Relaxed surfaces of Mg2Mo3O8 (P63mc)

Miller indices refer to the conventional cell with roughly a = 5.8 Å, c = 9.9 Å. A slab's termination, or an adsorbate's site, needn't be the most stable one. Unless it was free, the lattice is the bulk crystal's, which may come from another functional.

A (11-20) slab with H added as an adsorbate (1 H, 12 Mg, 18 Mo and 48 O atoms, net moment 3 μB), relaxed in r2SCAN+U with the first 20 atoms held:
79
Lattice="9.9105 0 0 0 9.9839 0 0 0 23.2449" pbc="T T F"
O 7.767 9.377 5.899
O 3.13 0.983 6.097
O 5.001 7.923 6.112
O 0.151 1.784 6.539
Mo 3.96 9.372 6.56
Mo 8.758 0.289 7.137
O 0.625 9.516 7.34
O 7.707 1.916 7.432
Mo 6.896 8.52 7.505
O 5.494 0.049 7.605
Mo 1.801 1.297 7.56
Mg 9.276 3.273 7.626
O 7.773 6.833 7.635
O 2.777 3.105 7.698
O 5.47 5.119 7.672
Mg 4.259 6.629 7.668
Mg 4.634 3.428 7.783
O 0.585 4.788 7.789
O 3.049 8.182 7.825
Mg 9.371 6.085 8.684
Mo 6.818 0.837 8.823
O 7.966 4.301 8.87
O 5.627 7.511 8.888
O 8.249 9.284 8.902
O 0.667 2.392 9.007
O 2.977 5.726 9.026
Mo 1.813 9.071 8.981
O 2.927 0.716 9.149
O 5.583 2.459 9.114
Mo 6.646 5.749 9.084
Mo 1.791 4.159 9.156
O 0.637 7.487 9.34
O 7.929 1.727 10.314
Mo 6.816 3.581 10.338
O 5.733 0.173 10.45
O 5.318 4.956 10.448
O 7.925 6.689 10.356
Mg 4.13 1.584 10.515
O 0.379 5.013 10.454
Mo 1.89 6.382 10.536
Mg 4.966 8.364 10.492
Mg 9.899 1.667 10.646
O 2.976 8.257 10.564
Mg 9.052 8.355 10.617
O 0.702 9.833 10.62
O 2.944 3.277 10.67
O 5.656 2.511 11.712
O 7.965 4.126 11.832
Mo 6.78 5.672 11.751
Mo 6.887 0.962 12.032
Mo 1.658 4.337 11.96
O 3.019 5.755 12.031
O 0.734 7.518 11.974
O 5.71 7.474 12.019
O 7.883 9.235 12.014
Mg 4.375 3.964 12.103
Mo 1.878 9.125 12.109
O 0.705 2.552 12.217
O 3.261 0.666 12.369
O 5.554 5.13 13.108
Mg 9.151 3.417 13.316
O 7.867 6.487 13.252
Mg 4.361 6.687 13.304
O 8.092 1.721 13.422
O 2.907 3.437 13.372
O 0.481 4.975 13.359
O 3.03 8.183 13.472
O 0.88 0.137 13.625
O 5.984 0.152 13.642
Mg 9.726 6.8 13.555
Mo 7.005 8.203 13.563
Mo 2.063 1.766 13.735
Mo 4.203 9.603 14.119
Mo 9.089 0.429 14.557
O 5.337 7.96 14.602
O 8.755 8.464 14.58
O 0.28 2.406 14.9
O 3.219 0.921 15.083
H 0.443 2.751 15.782

A (11-20) slab with H added as an adsorbate (1 H, 12 Mg, 18 Mo and 48 O atoms, net moment 1 μB), relaxed in r2SCAN+U with the first 20 atoms held:
79
Lattice="9.9105 0 0 0 9.9839 0 0 0 23.2449" pbc="T T F"
O 7.767 9.377 5.899
O 3.13 0.983 6.097
O 5.001 7.923 6.112
O 0.151 1.784 6.539
Mo 3.96 9.372 6.56
Mo 8.758 0.289 7.137
O 0.625 9.516 7.34
O 7.707 1.916 7.432
Mo 6.896 8.52 7.505
O 5.494 0.049 7.605
Mo 1.801 1.297 7.56
Mg 9.276 3.273 7.626
O 7.773 6.833 7.635
O 2.777 3.105 7.698
O 5.47 5.119 7.672
Mg 4.259 6.629 7.668
Mg 4.634 3.428 7.783
O 0.585 4.788 7.789
O 3.049 8.182 7.825
Mg 9.371 6.085 8.684
Mo 6.826 0.834 8.809
O 7.961 4.31 8.882
O 5.625 7.511 8.892
O 8.247 9.284 8.913
O 0.659 2.383 8.997
O 2.989 5.709 9.028
Mo 1.791 9.038 8.994
O 2.94 0.698 9.103
O 5.586 2.457 9.131
Mo 6.644 5.762 9.088
Mo 1.784 4.165 9.161
O 0.631 7.449 9.328
O 7.903 1.715 10.327
O 5.761 0.109 10.449
Mo 6.825 3.595 10.353
O 7.901 6.728 10.388
Mg 4.067 1.574 10.496
O 0.368 4.989 10.45
O 5.335 4.974 10.488
Mo 1.877 6.345 10.534
O 2.97 8.224 10.544
Mg 4.933 8.323 10.508
Mg 9.884 1.624 10.607
O 2.951 3.265 10.641
O 0.682 9.793 10.623
Mg 9.089 8.346 10.683
O 5.645 2.513 11.714
O 7.971 4.151 11.846
Mo 6.783 5.692 11.788
Mo 1.699 4.251 11.938
O 0.712 7.484 11.929
Mo 6.774 0.942 11.991
O 3.016 5.718 12.028
O 5.683 7.457 12.053
Mo 1.928 9.111 12.122
O 3.161 0.69 12.162
O 0.646 2.502 12.176
Mg 4.388 3.942 12.195
O 8.042 9.304 12.332
O 5.583 5.141 13.152
O 7.956 1.796 13.341
O 2.904 3.432 13.345
Mg 9.14 3.37 13.318
Mg 4.298 6.644 13.331
O 7.908 6.597 13.343
O 0.508 4.835 13.381
Mg 9.8 6.59 13.388
O 5.839 0.043 13.539
O 2.987 8.137 13.499
Mo 1.971 1.664 13.641
Mo 6.848 8.176 13.668
O 0.85 9.832 13.72
Mo 8.957 0.323 14.116
Mo 4.123 9.532 14.331
O 5.243 7.865 14.721
O 0.115 2.113 14.872
O 8.239 8.912 15.045
O 3.224 0.82 15.189
H 0.232 2.29 15.809

A (11-20) slab with H added as an adsorbate (1 H, 12 Mg, 18 Mo and 48 O atoms, net moment 3 μB), relaxed in r2SCAN+U with the first 20 atoms held:
79
Lattice="9.9105 0 0 0 9.9839 0 0 0 23.2449" pbc="T T F"
O 7.767 9.377 5.899
O 3.13 0.983 6.097
O 5.001 7.923 6.112
O 0.151 1.784 6.539
Mo 3.96 9.372 6.56
Mo 8.758 0.289 7.137
O 0.625 9.516 7.34
O 7.707 1.916 7.432
Mo 6.896 8.52 7.505
O 5.494 0.049 7.605
Mo 1.801 1.297 7.56
Mg 9.276 3.273 7.626
O 7.773 6.833 7.635
O 2.777 3.105 7.698
O 5.47 5.119 7.672
Mg 4.259 6.629 7.668
Mg 4.634 3.428 7.783
O 0.585 4.788 7.789
O 3.049 8.182 7.825
Mg 9.371 6.085 8.684
Mo 6.827 0.861 8.824
O 7.972 4.314 8.89
O 5.637 7.513 8.892
O 8.219 9.274 8.902
O 0.667 2.409 9.004
O 2.997 5.688 9.032
Mo 1.796 9.076 9.014
O 5.608 2.498 9.138
Mo 6.65 5.767 9.07
O 2.91 0.737 9.169
Mo 1.783 4.15 9.15
O 0.706 7.43 9.263
O 7.911 1.746 10.315
O 5.715 0.164 10.42
Mo 6.847 3.616 10.39
O 0.374 4.973 10.449
O 7.916 6.718 10.372
Mg 4.121 1.568 10.538
O 5.363 5.024 10.511
Mo 1.88 6.354 10.529
O 2.981 8.193 10.544
Mg 4.947 8.352 10.493
O 0.563 9.805 10.506
Mg 9.867 1.629 10.597
O 2.979 3.261 10.704
Mg 9.035 8.372 10.657
O 5.646 2.552 11.712
Mo 6.804 5.74 11.836
O 0.643 7.441 11.832
O 7.981 4.185 11.909
Mo 1.66 4.264 11.899
Mo 6.812 0.969 11.991
O 2.999 5.715 12.041
Mg 4.403 4.023 12.094
O 5.712 7.514 12.056
Mo 1.849 9.102 12.067
O 0.674 2.507 12.151
O 7.888 9.285 12.16
O 3.422 0.602 12.388
O 5.546 5.182 13.175
Mg 9.8 6.594 13.346
Mg 4.33 6.725 13.297
O 7.954 1.788 13.362
Mg 9.178 3.331 13.403
O 0.545 4.84 13.394
O 7.914 6.689 13.381
O 2.957 3.405 13.459
O 2.997 8.151 13.496
O 5.851 0.205 13.585
Mo 1.822 1.564 13.678
Mo 6.881 8.301 13.682
O 0.704 9.796 13.653
Mo 4.066 9.643 14.066
H 2.867 3.928 14.263
Mo 8.968 0.458 14.387
O 5.207 8.075 14.638
O 0.162 2.082 14.801
O 3.198 0.661 15.203
O 8.138 8.987 15.153

A (11-20) slab with H added as an adsorbate (1 H, 12 Mg, 18 Mo and 48 O atoms, net moment 1 μB), relaxed in r2SCAN+U with the first 20 atoms held:
79
Lattice="9.9105 0 0 0 9.9839 0 0 0 23.2449" pbc="T T F"
O 7.767 9.377 5.899
O 3.13 0.983 6.097
O 5.001 7.923 6.112
O 0.151 1.784 6.539
Mo 3.96 9.372 6.56
Mo 8.758 0.289 7.137
O 0.625 9.516 7.34
O 7.707 1.916 7.432
Mo 6.896 8.52 7.505
O 5.494 0.049 7.605
Mo 1.801 1.297 7.56
Mg 9.276 3.273 7.626
O 7.773 6.833 7.635
O 2.777 3.105 7.698
O 5.47 5.119 7.672
Mg 4.259 6.629 7.668
Mg 4.634 3.428 7.783
O 0.585 4.788 7.789
O 3.049 8.182 7.825
Mg 9.371 6.085 8.684
Mo 6.815 0.847 8.814
O 7.968 4.316 8.885
O 5.628 7.512 8.895
O 8.231 9.282 8.904
O 0.669 2.402 9.002
O 2.985 5.699 9.037
Mo 1.789 9.068 8.993
O 2.925 0.719 9.148
O 5.598 2.484 9.131
Mo 6.647 5.767 9.078
Mo 1.781 4.15 9.156
O 0.678 7.431 9.271
O 7.917 1.742 10.308
O 5.728 0.151 10.436
Mo 6.838 3.606 10.377
O 0.364 4.971 10.447
O 7.906 6.718 10.376
Mg 4.115 1.553 10.531
O 5.351 5.011 10.498
Mo 1.863 6.358 10.536
Mg 4.924 8.35 10.497
O 0.616 9.789 10.52
Mg 9.875 1.609 10.591
O 2.947 8.212 10.552
O 2.972 3.254 10.692
Mg 9.05 8.365 10.656
O 5.634 2.551 11.703
Mo 6.795 5.714 11.822
O 7.98 4.174 11.891
Mo 1.652 4.258 11.892
O 0.625 7.43 11.852
Mo 6.817 0.984 11.99
O 2.994 5.706 12.034
O 5.701 7.494 12.05
O 0.674 2.494 12.149
Mg 4.391 4.015 12.084
Mo 1.836 9.085 12.128
O 7.921 9.289 12.187
O 3.411 0.584 12.4
O 5.542 5.161 13.164
Mg 4.33 6.702 13.312
O 7.945 1.8 13.36
Mg 9.177 3.328 13.395
O 2.949 3.397 13.447
O 0.541 4.834 13.387
O 7.891 6.65 13.387
Mg 9.784 6.583 13.364
O 5.846 0.157 13.544
O 2.991 8.113 13.527
Mo 6.884 8.282 13.643
Mo 1.822 1.547 13.68
O 0.755 9.762 13.769
Mo 4.071 9.608 14.075
H 2.857 3.917 14.253
Mo 8.967 0.467 14.394
O 5.206 8.05 14.647
O 0.154 2.088 14.796
O 3.226 0.652 15.203
O 8.11 9.05 15.167

A (11-20) slab with H added as an adsorbate (1 H, 12 Mg, 18 Mo and 48 O atoms, net moment 3 μB), relaxed in r2SCAN+U with the first 20 atoms held:
79
Lattice="9.9105 0 0 0 9.9839 0 0 0 23.2449" pbc="T T F"
O 7.767 9.377 5.899
O 3.13 0.983 6.097
O 5.001 7.923 6.112
O 0.151 1.784 6.539
Mo 3.96 9.372 6.56
Mo 8.758 0.289 7.137
O 0.625 9.516 7.34
O 7.707 1.916 7.432
Mo 6.896 8.52 7.505
O 5.494 0.049 7.605
Mo 1.801 1.297 7.56
Mg 9.276 3.273 7.626
O 7.773 6.833 7.635
O 2.777 3.105 7.698
O 5.47 5.119 7.672
Mg 4.259 6.629 7.668
Mg 4.634 3.428 7.783
O 0.585 4.788 7.789
O 3.049 8.182 7.825
Mg 9.371 6.085 8.684
Mo 6.808 0.852 8.823
O 7.974 4.316 8.885
O 5.633 7.513 8.891
O 8.227 9.277 8.897
O 0.68 2.407 9.004
O 2.99 5.707 9.026
Mo 1.796 9.089 8.979
O 2.933 0.735 9.149
O 5.601 2.493 9.14
Mo 1.789 4.16 9.15
Mo 6.651 5.764 9.076
O 0.686 7.435 9.268
O 7.919 1.74 10.31
Mo 6.84 3.609 10.37
O 7.916 6.72 10.368
O 5.69 0.163 10.451
O 0.383 4.971 10.453
O 5.356 5.015 10.5
Mo 1.872 6.375 10.53
O 2.964 8.227 10.523
Mg 4.933 8.346 10.49
O 0.612 9.795 10.498
Mg 4.073 1.568 10.579
Mg 9.89 1.622 10.605
Mg 9.064 8.363 10.649
O 2.995 3.297 10.7
O 5.655 2.546 11.724
Mo 6.803 5.735 11.82
O 7.982 4.181 11.883
Mo 1.677 4.286 11.908
O 0.635 7.427 11.853
Mo 6.814 0.954 11.978
O 2.998 5.753 12.047
O 5.725 7.516 12.046
Mg 4.414 4.026 12.097
Mo 1.853 9.089 12.097
O 0.741 2.498 12.156
O 7.95 9.296 12.176
O 3.208 0.776 12.44
O 5.546 5.194 13.165
O 7.995 1.789 13.324
Mg 9.178 3.344 13.338
Mg 4.344 6.757 13.314
O 0.543 4.833 13.403
Mg 9.785 6.581 13.358
O 7.907 6.657 13.355
O 2.963 3.459 13.493
O 3.046 8.223 13.535
O 5.921 0.199 13.615
Mo 6.881 8.275 13.68
O 0.804 9.858 13.723
Mo 1.847 1.631 13.818
Mo 4.132 9.691 14.126
Mo 8.965 0.411 14.311
H 2.916 4.015 14.278
O 0.184 2.076 14.748
O 5.296 8.023 14.685
O 3.172 1.031 15.096
O 8.256 8.917 15.095

A (11-20) slab with H added as an adsorbate (1 H, 12 Mg, 18 Mo and 48 O atoms, net moment 3 μB), relaxed in r2SCAN+U with the first 20 atoms held:
79
Lattice="9.9105 0 0 0 9.9839 0 0 0 23.2449" pbc="T T F"
O 7.767 9.377 5.899
O 3.13 0.983 6.097
O 5.001 7.923 6.112
O 0.151 1.784 6.539
Mo 3.96 9.372 6.56
Mo 8.758 0.289 7.137
O 0.625 9.516 7.34
O 7.707 1.916 7.432
Mo 6.896 8.52 7.505
O 5.494 0.049 7.605
Mo 1.801 1.297 7.56
Mg 9.276 3.273 7.626
O 7.773 6.833 7.635
O 2.777 3.105 7.698
O 5.47 5.119 7.672
Mg 4.259 6.629 7.668
Mg 4.634 3.428 7.783
O 0.585 4.788 7.789
O 3.049 8.182 7.825
Mg 9.371 6.085 8.684
Mo 6.812 0.848 8.818
O 7.973 4.316 8.884
O 5.634 7.513 8.886
O 8.226 9.274 8.902
O 0.675 2.406 8.999
O 2.994 5.692 9.02
Mo 1.793 9.067 9.005
O 5.595 2.483 9.136
Mo 6.651 5.765 9.075
O 2.921 0.72 9.152
Mo 1.784 4.156 9.152
O 0.687 7.427 9.271
O 7.907 1.739 10.317
Mo 6.838 3.61 10.369
O 0.371 4.965 10.448
O 7.913 6.729 10.374
O 5.709 0.146 10.456
O 5.355 5.014 10.496
Mo 1.876 6.349 10.519
O 2.982 8.187 10.521
Mg 4.942 8.329 10.494
O 0.583 9.801 10.51
Mg 4.072 1.569 10.555
Mg 9.872 1.625 10.59
O 2.986 3.284 10.684
Mg 9.058 8.365 10.675
O 5.645 2.546 11.71
Mo 6.803 5.726 11.822
O 0.658 7.424 11.845
O 7.982 4.172 11.877
Mo 1.66 4.265 11.895
Mo 6.785 0.956 11.987
O 2.999 5.713 12.028
O 5.714 7.49 12.047
O 0.714 2.49 12.142
Mg 4.402 4.016 12.084
Mo 1.876 9.085 12.067
O 8.004 9.328 12.308
O 3.199 0.806 12.381
O 5.549 5.164 13.159
Mg 9.157 3.338 13.35
Mg 4.328 6.704 13.301
O 7.908 1.822 13.361
O 0.537 4.825 13.391
O 7.913 6.64 13.364
Mg 9.794 6.583 13.354
O 2.953 3.447 13.481
O 2.999 8.125 13.503
O 5.85 0.124 13.553
Mo 6.836 8.23 13.729
O 0.845 9.817 13.709
Mo 1.854 1.616 13.785
Mo 4.051 9.633 14.058
Mo 8.973 0.377 14.151
H 2.884 4.002 14.266
O 0.189 2.034 14.701
O 5.21 7.991 14.676
O 8.204 8.94 15.048
O 3.182 0.991 15.059

A (11-20) slab with H added as an adsorbate (1 H, 12 Mg, 18 Mo and 48 O atoms, net moment 1 μB), relaxed in r2SCAN+U with the first 20 atoms held:
79
Lattice="9.9105 0 0 0 9.9839 0 0 0 23.2449" pbc="T T F"
O 7.767 9.377 5.899
O 3.13 0.983 6.097
O 5.001 7.923 6.112
O 0.151 1.784 6.539
Mo 3.96 9.372 6.56
Mo 8.758 0.289 7.137
O 0.625 9.516 7.34
O 7.707 1.916 7.432
Mo 6.896 8.52 7.505
O 5.494 0.049 7.605
Mo 1.801 1.297 7.56
Mg 9.276 3.273 7.626
O 7.773 6.833 7.635
O 2.777 3.105 7.698
O 5.47 5.119 7.672
Mg 4.259 6.629 7.668
Mg 4.634 3.428 7.783
O 0.585 4.788 7.789
O 3.049 8.182 7.825
Mg 9.371 6.085 8.684
Mo 6.808 0.853 8.833
O 7.973 4.327 8.896
O 5.629 7.51 8.897
O 8.227 9.276 8.916
O 0.669 2.405 9.002
O 2.99 5.69 9.036
Mo 1.797 9.075 8.984
O 5.612 2.502 9.106
Mo 6.649 5.77 9.073
O 2.917 0.729 9.154
Mo 1.777 4.147 9.153
O 0.681 7.427 9.281
O 7.907 1.762 10.312
O 5.672 0.148 10.373
Mo 6.82 3.616 10.396
O 7.894 6.749 10.412
Mg 4.146 1.569 10.515
O 0.364 4.967 10.453
O 5.355 5.052 10.518
Mo 1.869 6.346 10.53
O 2.958 8.2 10.546
Mg 4.936 8.347 10.504
O 0.619 9.79 10.527
Mg 9.864 1.614 10.586
O 2.956 3.249 10.695
Mg 9.089 8.36 10.658
O 5.6 2.597 11.65
Mo 6.807 5.723 11.846
Mo 1.653 4.242 11.894
O 7.98 4.186 11.908
O 0.638 7.418 11.854
Mo 6.794 0.965 11.99
O 2.987 5.703 12.044
Mg 4.392 4.029 12.094
O 5.736 7.55 12.105
Mo 1.854 9.069 12.117
O 0.663 2.47 12.169
O 3.415 0.575 12.436
O 8.186 9.366 12.518
O 5.535 5.187 13.18
Mg 9.779 6.545 13.334
Mg 4.323 6.706 13.325
Mg 9.165 3.325 13.414
O 0.546 4.806 13.414
O 7.893 6.663 13.447
O 7.925 1.844 13.452
O 2.947 3.381 13.453
O 3.009 8.119 13.532
O 5.861 0.122 13.598
Mo 1.835 1.522 13.687
Mo 6.861 8.273 13.718
O 0.763 9.736 13.758
Mo 4.081 9.605 14.112
Mo 8.93 0.413 14.209
H 2.85 3.909 14.253
O 5.204 8.031 14.727
O 0.103 1.943 14.775
O 3.217 0.656 15.224
O 8.105 9.256 15.276

A (11-20) slab (12 Mg, 18 Mo and 48 O atoms, net moment 2 μB), relaxed in r2SCAN+U with the first 20 atoms held:
78
Lattice="9.9105 0 0 0 9.9839 0 0 0 23.2449" pbc="T T F"
O 7.767 9.377 5.899
O 3.13 0.983 6.097
O 5.001 7.923 6.112
O 0.151 1.784 6.539
Mo 3.96 9.372 6.56
Mo 8.758 0.289 7.137
O 0.625 9.516 7.34
O 7.707 1.916 7.432
Mo 6.896 8.52 7.505
O 5.494 0.049 7.605
Mo 1.801 1.297 7.56
Mg 9.276 3.273 7.626
O 7.773 6.833 7.635
O 2.777 3.105 7.698
O 5.47 5.119 7.672
Mg 4.259 6.629 7.668
Mg 4.634 3.428 7.783
O 0.585 4.788 7.789
O 3.049 8.182 7.825
Mg 9.371 6.085 8.684
Mo 6.802 0.862 8.838
O 7.974 4.327 8.912
O 5.633 7.511 8.901
O 8.222 9.286 8.92
O 0.659 2.404 8.988
O 2.988 5.703 9.043
Mo 1.802 9.062 9.015
O 5.603 2.511 9.118
Mo 1.784 4.133 9.103
Mo 6.647 5.774 9.081
O 2.899 0.733 9.163
O 0.707 7.412 9.298
O 7.912 1.772 10.304
O 5.669 0.157 10.372
Mo 6.814 3.618 10.42
O 7.9 6.749 10.415
Mg 4.125 1.58 10.544
O 0.432 4.939 10.473
O 3.01 8.186 10.539
Mg 4.978 8.343 10.525
O 0.593 9.803 10.525
Mg 9.864 1.632 10.588
O 5.362 5.061 10.558
Mo 1.915 6.367 10.569
O 2.847 3.251 10.674
Mg 9.07 8.377 10.69
O 5.573 2.602 11.663
O 7.979 4.182 11.925
Mo 6.822 5.739 11.869
O 0.656 7.416 11.854
Mo 6.803 0.978 11.984
Mo 1.686 4.209 12.02
O 3.012 5.709 12.097
O 5.749 7.546 12.135
Mo 1.88 9.079 12.084
O 0.633 2.477 12.189
Mg 4.417 3.997 12.294
O 3.42 0.59 12.426
O 8.185 9.37 12.5
O 5.592 5.211 13.24
O 2.856 3.375 13.344
Mg 9.132 3.314 13.423
O 0.513 4.831 13.369
Mg 9.819 6.622 13.385
Mg 4.334 6.702 13.382
O 7.931 6.72 13.439
O 7.907 1.829 13.473
O 3.016 8.134 13.527
O 5.853 0.119 13.562
Mo 1.857 1.591 13.707
O 0.758 9.744 13.685
Mo 6.865 8.29 13.756
Mo 4.076 9.628 14.108
Mo 8.948 0.404 14.201
O 0.097 1.948 14.771
O 5.214 8.073 14.751
O 3.232 0.682 15.225
O 8.166 9.209 15.276

A (11-20) slab with H2O added as an adsorbate (2 H, 12 Mg, 18 Mo and 49 O atoms), relaxed in r2SCAN+U with the first 20 atoms held:
81
Lattice="9.9105 0 0 0 9.9839 0 0 0 23.2449" pbc="T T F"
O 7.767 9.377 5.899
O 3.13 0.983 6.097
O 5.001 7.923 6.112
O 0.151 1.784 6.539
Mo 3.96 9.372 6.56
Mo 8.758 0.289 7.137
O 0.625 9.516 7.34
O 7.707 1.916 7.432
Mo 6.896 8.52 7.505
O 5.494 0.049 7.605
Mo 1.801 1.297 7.56
Mg 9.276 3.273 7.626
O 7.773 6.833 7.635
O 2.777 3.105 7.698
O 5.47 5.119 7.672
Mg 4.259 6.629 7.668
Mg 4.634 3.428 7.783
O 0.585 4.788 7.789
O 3.049 8.182 7.825
Mg 9.371 6.085 8.684
Mo 6.862 0.808 8.766
O 7.959 4.289 8.888
O 5.627 7.505 8.868
Mo 1.857 9.222 8.873
O 8.269 9.259 8.878
O 0.699 2.402 8.989
O 3.013 5.722 9.024
O 3.052 0.75 9.098
O 5.646 2.462 9.076
Mo 6.645 5.746 9.091
Mo 1.795 4.197 9.176
O 0.734 7.49 9.219
O 7.891 1.676 10.299
O 7.981 6.693 10.294
O 5.74 0.172 10.42
Mg 4.223 1.659 10.404
Mo 6.835 3.598 10.393
O 0.371 5.038 10.433
Mg 4.885 8.417 10.372
O 5.334 4.968 10.484
Mo 1.885 6.388 10.506
Mg 9.201 8.338 10.497
O 0.794 9.833 10.489
Mg 9.842 1.6 10.566
O 3.003 3.291 10.588
O 2.938 8.321 10.585
O 5.694 2.511 11.684
Mo 6.789 5.816 11.682
Mo 1.683 4.237 11.818
O 7.981 4.273 11.835
O 0.708 7.529 11.83
O 7.998 9.22 11.775
O 5.664 7.56 11.904
O 3.32 0.734 12.029
Mo 6.831 0.773 12.018
O 3.028 5.682 12.002
O 0.666 2.5 12.086
Mo 1.921 9.179 12.145
Mg 4.413 3.917 12.222
O 8.082 1.78 12.988
Mg 9.624 6.572 13.147
O 5.602 5.174 13.152
O 7.762 6.896 13.165
O 2.833 3.154 13.275
O 0.545 4.885 13.254
Mg 4.341 6.708 13.253
Mo 6.789 8.698 13.325
O 0.555 9.929 13.319
Mo 1.951 1.466 13.412
Mg 9.118 3.459 13.379
O 2.78 8.068 13.484
O 5.61 0.485 13.557
Mo 3.826 9.7 13.764
H 6.814 4.571 14.15
Mo 8.929 0.635 14.338
O 5.147 8.197 14.338
O 7.606 4.156 14.613
O 0.074 2.041 14.832
O 8.105 9.012 14.791
O 2.841 0.613 15.009
H 7.689 4.597 15.461

A (11-20) slab (12 Mg, 18 Mo and 48 O atoms), relaxed in r2SCAN+U with the first 20 atoms held:
78
Lattice="9.9105 0 0 0 9.9839 0 0 0 23.2449" pbc="T T F"
O 7.767 9.377 5.899
O 3.13 0.983 6.097
O 5.001 7.923 6.112
O 0.151 1.784 6.539
Mo 3.96 9.372 6.56
Mo 8.758 0.289 7.137
O 0.625 9.516 7.34
O 7.707 1.916 7.432
Mo 6.896 8.52 7.505
O 5.494 0.049 7.605
Mo 1.801 1.297 7.56
Mg 9.276 3.273 7.626
O 7.773 6.833 7.635
O 2.777 3.105 7.698
O 5.47 5.119 7.672
Mg 4.259 6.629 7.668
Mg 4.634 3.428 7.783
O 0.585 4.788 7.789
O 3.049 8.182 7.825
Mg 9.371 6.085 8.684
Mo 6.862 0.809 8.767
O 7.965 4.287 8.902
O 5.625 7.506 8.865
Mo 1.856 9.221 8.872
O 8.268 9.259 8.879
O 0.701 2.405 8.981
O 3.01 5.727 9.019
O 3.051 0.749 9.1
O 5.646 2.46 9.078
Mo 6.649 5.741 9.101
Mo 1.796 4.2 9.169
O 0.728 7.492 9.217
O 7.89 1.67 10.313
O 7.967 6.694 10.31
O 5.739 0.17 10.425
Mg 4.223 1.658 10.404
Mo 6.831 3.596 10.402
O 0.37 5.037 10.423
Mg 4.884 8.414 10.369
Mg 9.842 1.578 10.534
O 5.326 4.955 10.476
Mo 1.877 6.393 10.499
Mg 9.185 8.329 10.501
O 0.793 9.821 10.487
O 3.006 3.295 10.581
O 2.934 8.319 10.588
O 5.681 2.503 11.687
Mo 6.758 5.793 11.722
Mo 1.692 4.244 11.797
O 0.697 7.526 11.832
O 8.008 9.24 11.785
O 7.967 4.266 11.878
O 5.663 7.591 11.913
O 3.315 0.726 12.03
Mo 6.82 0.772 12.022
O 0.674 2.484 12.042
O 3.01 5.699 11.997
Mo 1.912 9.175 12.147
Mg 4.409 3.911 12.224
O 8.026 1.811 13.034
O 5.549 5.216 13.101
Mg 9.608 6.565 13.145
Mg 9.208 3.374 13.237
O 0.52 4.869 13.237
O 7.746 6.887 13.18
O 2.822 3.155 13.262
Mg 4.321 6.726 13.259
Mo 6.778 8.694 13.334
O 0.547 9.945 13.316
Mo 1.948 1.464 13.407
O 2.761 8.069 13.493
O 5.598 0.478 13.555
Mo 3.815 9.699 13.77
Mo 8.903 0.624 14.335
O 5.132 8.206 14.349
O 0.029 2.074 14.791
O 8.108 8.989 14.787
O 2.832 0.616 15.01

A (11-20) slab with NH3 added as an adsorbate (3 H, 12 Mg, 18 Mo, 1 N and 48 O atoms), relaxed in r2SCAN+U with the first 20 atoms held:
82
Lattice="9.9105 0 0 0 9.9839 0 0 0 23.2449" pbc="T T F"
O 7.767 9.377 5.899
O 3.13 0.983 6.097
O 5.001 7.923 6.112
O 0.151 1.784 6.539
Mo 3.96 9.372 6.56
Mo 8.758 0.289 7.137
O 0.625 9.516 7.34
O 7.707 1.916 7.432
Mo 6.896 8.52 7.505
O 5.494 0.049 7.605
Mo 1.801 1.297 7.56
Mg 9.276 3.273 7.626
O 7.773 6.833 7.635
O 2.777 3.105 7.698
O 5.47 5.119 7.672
Mg 4.259 6.629 7.668
Mg 4.634 3.428 7.783
O 0.585 4.788 7.789
O 3.049 8.182 7.825
Mg 9.371 6.085 8.684
Mo 6.862 0.809 8.768
O 7.962 4.285 8.9
O 5.626 7.508 8.866
Mo 1.857 9.22 8.873
O 8.268 9.259 8.88
O 0.701 2.405 8.979
O 3.008 5.73 9.018
O 3.051 0.749 9.101
O 5.646 2.458 9.077
Mo 6.647 5.742 9.1
Mo 1.796 4.202 9.169
O 0.726 7.493 9.213
O 7.892 1.668 10.318
O 7.965 6.691 10.308
O 5.743 0.178 10.437
Mg 4.219 1.657 10.409
Mo 6.827 3.595 10.399
O 0.37 5.039 10.42
Mg 4.881 8.419 10.37
Mg 9.844 1.575 10.529
O 5.323 4.955 10.472
Mo 1.876 6.397 10.497
Mg 9.184 8.328 10.5
O 0.791 9.82 10.485
O 3.012 3.301 10.579
O 2.928 8.317 10.586
O 5.676 2.506 11.688
Mo 6.755 5.793 11.717
Mo 1.694 4.247 11.797
O 0.691 7.529 11.828
O 7.977 9.218 11.779
O 7.964 4.267 11.871
O 5.661 7.588 11.91
O 3.307 0.724 12.032
Mo 6.824 0.782 12.031
O 0.682 2.492 12.022
O 3.012 5.705 11.994
Mg 4.395 3.92 12.204
Mo 1.899 9.182 12.157
O 8.006 1.833 13.032
O 5.545 5.209 13.104
Mg 9.226 3.37 13.197
O 0.517 4.879 13.235
Mg 9.614 6.581 13.153
Mg 4.325 6.733 13.245
O 7.746 6.873 13.176
O 2.806 3.158 13.258
Mo 6.81 8.686 13.337
O 0.529 9.971 13.301
Mo 1.921 1.45 13.416
O 2.756 8.071 13.5
O 5.588 0.498 13.558
Mo 3.809 9.704 13.76
O 5.151 8.207 14.348
Mo 8.81 0.683 14.441
O 0.109 2.068 14.725
O 8.18 8.944 14.761
O 2.838 0.615 15.021
H 6.434 1.89 15.194
N 7.201 1.533 15.76
H 6.814 0.794 16.338
H 7.519 2.269 16.381
